Relaxed crystal structures

K3TbF6 (P21/c), relaxed in PBE:
{"group": "P2_1/n", "cell": {"a": 6.422, "b": 6.659, "c": 9.205, "beta": 90.72}, "sites": [["Tb", "2a", 0, 0, 0], ["K", "2d", 0, 0, 0.5], ["K", "4e", 0.518, 0.9491, 0.2438], ["F", "4e", 0.1192, 0.0627, 0.2221], ["F", "4e", 0.7228, 0.1798, 0.052], ["F", "4e", 0.1715, 0.268, 0.9236]]}

TbZrF7 (P21/m), relaxed in PBE:
{"group": "P2_1/m", "cell": {"a": 6.108, "b": 5.872, "c": 8.351, "beta": 103.26}, "sites": [["Tb", "2e", 0.1517, 0.25, 0.1891], ["Zr", "2e", 0.3174, 0.25, 0.7259], ["F", "2a", 0, 0, 0], ["F", "2e", 0.2704, 0.25, 0.4779], ["F", "2e", 0.3613, 0.25, 0.9721], ["F", "4f", 0.0875, 0.5038, 0.7069], ["F", "4f", 0.4333, 0.5141, 0.2568]]}

TbTmF6 (Fm-3m), relaxed in PBE:
{"group": "Fm-3m", "cell": {"a": 8.718}, "sites": [["Tb", "4a", 0, 0, 0], ["Tm", "4b", 0.5, 0.5, 0.5], ["F", "24e", 0.2533, 0, 0]]}

Cs2KTbF6 (Fm-3m), relaxed in PBE:
{"group": "Fm-3m", "cell": {"a": 9.634}, "sites": [["Tb", "4a", 0, 0, 0], ["K", "4b", 0.5, 0.5, 0.5], ["Cs", "8c", 0.25, 0.25, 0.25], ["F", "24e", 0.2288, 0, 0]]}

TbHfF7 (P21/m), relaxed in PBE:
{"group": "P2_1/m", "cell": {"a": 6.096, "b": 5.864, "c": 8.336, "beta": 103.24}, "sites": [["Tb", "2e", 0.1523, 0.25, 0.1895], ["Hf", "2e", 0.3171, 0.25, 0.726], ["F", "2a", 0, 0, 0], ["F", "2e", 0.271, 0.25, 0.4784], ["F", "2e", 0.362, 0.25, 0.9721], ["F", "4f", 0.0873, 0.5029, 0.7065], ["F", "4f", 0.4345, 0.5145, 0.2572]]}

TbHfF7 (Imma), relaxed in PBE:
{"group": "Imma", "cell": {"a": 8.417, "b": 11.887, "c": 7.735}, "sites": [["Tb", "4c", 0.25, 0.25, 0.25], ["Hf", "4b", 0, 0, 0.5], ["F", "4e", 0, 0.25, 0.1675], ["F", "8h", 0, 0.4494, 0.7399], ["F", "16j", 0.1695, 0.3814, 0.435]]}

TbGaF6 (Imma), relaxed in PBE:
{"group": "Imma", "cell": {"a": 8.271, "b": 7.444, "c": 11.089}, "sites": [["Tb", "4c", 0.25, 0.25, 0.25], ["Ga", "4b", 0, 0, 0.5], ["F", "4e", 0, 0.25, 0.1807], ["F", "4e", 0, 0.25, 0.5485], ["F", "16j", 0.1634, 0.4508, 0.3822]]}

TbGaF6 (Fm-3m), relaxed in PBE:
{"group": "Fm-3m", "cell": {"a": 8.236}, "sites": [["Tb", "4a", 0, 0, 0], ["Ga", "4b", 0.5, 0.5, 0.5], ["F", "24e", 0.2673, 0, 0]]}
